Relaxed structures from a DFT study of CCC adsorbed on Si-terminated tetragonal MoSi2(112)

They can include metastable forms and reference structures, such as a clean host or a free molecule. Learned potentials proposed many of the starting structures, and made any amorphous part.

A slab (C3Mo24Si60), relaxed in rev-vdW-DF2 with the first 48 atoms held:
87
Lattice="12.8556 0 0 -3.222 9.6417 0 0 0 22.5" pbc="T T F"
Si 3.178 3.18 6
Si 9.606 3.18 6
Si -0.039 6.394 6
Si 6.389 6.394 6
Si 3.172 9.608 6
Si 9.6 9.608 6
Si 5.609 2.397 6.673
Si 12.036 2.397 6.673
Si 2.392 5.611 6.673
Si 8.82 5.611 6.673
Si -0.825 8.825 6.673
Si 5.603 8.825 6.673
Mo 1.581 1.583 7.321
Mo 8.009 1.583 7.321
Mo 4.793 4.797 7.321
Mo 11.22 4.797 7.321
Mo 1.576 8.011 7.321
Mo 8.004 8.011 7.321
Si 3.982 0.769 7.968
Si 10.41 0.769 7.968
Si 0.765 3.983 7.968
Si 7.193 3.983 7.968
Si 3.977 7.197 7.968
Si 10.404 7.197 7.968
Si 3.196 3.199 8.641
Si 9.624 3.199 8.641
Si -0.02 6.413 8.641
Si 6.407 6.413 8.641
Si 3.191 9.627 8.641
Si 9.619 9.627 8.641
Mo 5.597 2.385 9.289
Mo 12.024 2.385 9.289
Mo 2.38 5.599 9.289
Mo 8.808 5.599 9.289
Mo -0.836 8.813 9.289
Mo 5.591 8.813 9.289
Si 1.57 1.571 9.937
Si 7.997 1.571 9.937
Si 4.781 4.785 9.937
Si 11.209 4.785 9.937
Si 1.564 7.999 9.937
Si 7.992 7.999 9.937
Si 4 0.787 10.609
Si 10.428 0.787 10.609
Si 0.784 4.001 10.609
Si 7.212 4.001 10.609
Si 3.995 7.215 10.609
Si 10.423 7.215 10.609
Mo 3.185 3.192 11.271
Mo 9.617 3.193 11.285
Mo -0.032 6.41 11.267
Mo 6.393 6.4 11.257
Mo 3.195 9.618 11.271
Mo 9.602 9.622 11.293
Si 2.394 5.609 11.837
Si 5.625 2.389 11.852
Si 12.03 2.389 11.9
Si 8.803 5.632 11.859
Si -0.826 8.836 11.858
Si 5.627 8.809 11.855
Si 11.207 4.836 12.623
Si 1.577 1.6 12.724
Si 8.009 1.605 12.702
Si 4.794 4.807 12.705
Si 1.579 8.012 12.668
Si 7.989 8.024 12.764
Mo 4.025 0.817 13.154
Mo 10.41 0.811 13.239
Mo 0.79 4.043 13.165
Mo 7.246 4.02 13.181
Mo -2.406 7.224 13.169
Mo 4.008 7.212 13.164
Si 6.278 0.047 13.85
Si 3.123 3.211 13.866
Si 9.603 3.213 13.888
Si -0.047 6.4 13.864
Si 6.388 6.461 13.854
Si -2.993 9.562 13.911
Si 5.457 2.685 14.335
Si 2.381 5.73 14.307
Si 8.776 5.743 14.357
Si -0.62 8.77 14.367
Si 5.208 9.023 14.355
Si -0.915 2.796 14.469
C 11.974 0.976 14.998
C 9.632 0.013 15.51
C 10.827 0.432 15.497

A slab (C3Mo24Si60), relaxed in rev-vdW-DF2 with the first 48 atoms held:
87
Lattice="12.8556 0 0 -3.222 9.6417 0 0 0 22.5" pbc="T T F"
Si 3.178 3.18 6
Si 9.606 3.18 6
Si -0.039 6.394 6
Si 6.389 6.394 6
Si 3.172 9.608 6
Si 9.6 9.608 6
Si 5.609 2.397 6.673
Si 12.036 2.397 6.673
Si 2.392 5.611 6.673
Si 8.82 5.611 6.673
Si -0.825 8.825 6.673
Si 5.603 8.825 6.673
Mo 1.581 1.583 7.321
Mo 8.009 1.583 7.321
Mo 4.793 4.797 7.321
Mo 11.22 4.797 7.321
Mo 1.576 8.011 7.321
Mo 8.004 8.011 7.321
Si 3.982 0.769 7.968
Si 10.41 0.769 7.968
Si 0.765 3.983 7.968
Si 7.193 3.983 7.968
Si 3.977 7.197 7.968
Si 10.404 7.197 7.968
Si 3.196 3.199 8.641
Si 9.624 3.199 8.641
Si -0.02 6.413 8.641
Si 6.407 6.413 8.641
Si 3.191 9.627 8.641
Si 9.619 9.627 8.641
Mo 5.597 2.385 9.289
Mo 12.024 2.385 9.289
Mo 2.38 5.599 9.289
Mo 8.808 5.599 9.289
Mo -0.836 8.813 9.289
Mo 5.591 8.813 9.289
Si 1.57 1.571 9.937
Si 7.997 1.571 9.937
Si 4.781 4.785 9.937
Si 11.209 4.785 9.937
Si 1.564 7.999 9.937
Si 7.992 7.999 9.937
Si 4 0.787 10.609
Si 10.428 0.787 10.609
Si 0.784 4.001 10.609
Si 7.212 4.001 10.609
Si 3.995 7.215 10.609
Si 10.423 7.215 10.609
Mo -0.035 6.415 11.244
Mo 3.183 3.186 11.261
Mo 9.622 3.196 11.296
Mo 6.402 6.404 11.283
Mo 3.176 9.618 11.26
Mo 9.607 9.602 11.293
Si 5.6 2.393 11.844
Si 2.394 5.622 11.842
Si 12.026 2.402 11.885
Si 8.843 5.586 11.892
Si -0.819 8.817 11.852
Si 5.612 8.812 11.852
Si -1.577 4.835 12.544
Si 7.955 1.575 12.62
Si 1.562 1.591 12.727
Si 4.756 4.791 12.686
Si 1.55 8.025 12.735
Si 7.977 8.025 12.726
Mo 0.809 4.026 13.149
Mo 4.018 0.819 13.174
Mo 10.444 0.815 13.177
Mo 7.232 4.013 13.173
Mo -2.377 7.213 13.245
Mo 3.99 7.246 13.168
Si -0.046 6.417 13.824
Si 6.321 0.014 13.87
Si 12.774 0.01 13.904
Si 3.129 3.219 13.863
Si 6.2 6.431 13.876
Si 9.393 2.985 14.023
Si 5.488 2.666 14.323
Si 2.292 5.807 14.32
Si 8.404 6.015 14.31
Si -0.942 9.109 14.321
Si 5.408 9.19 14.31
Si 11.962 2.649 14.444
C 10.664 3.664 15.306
C 9.947 6.152 15.252
C 10.426 4.96 15.465
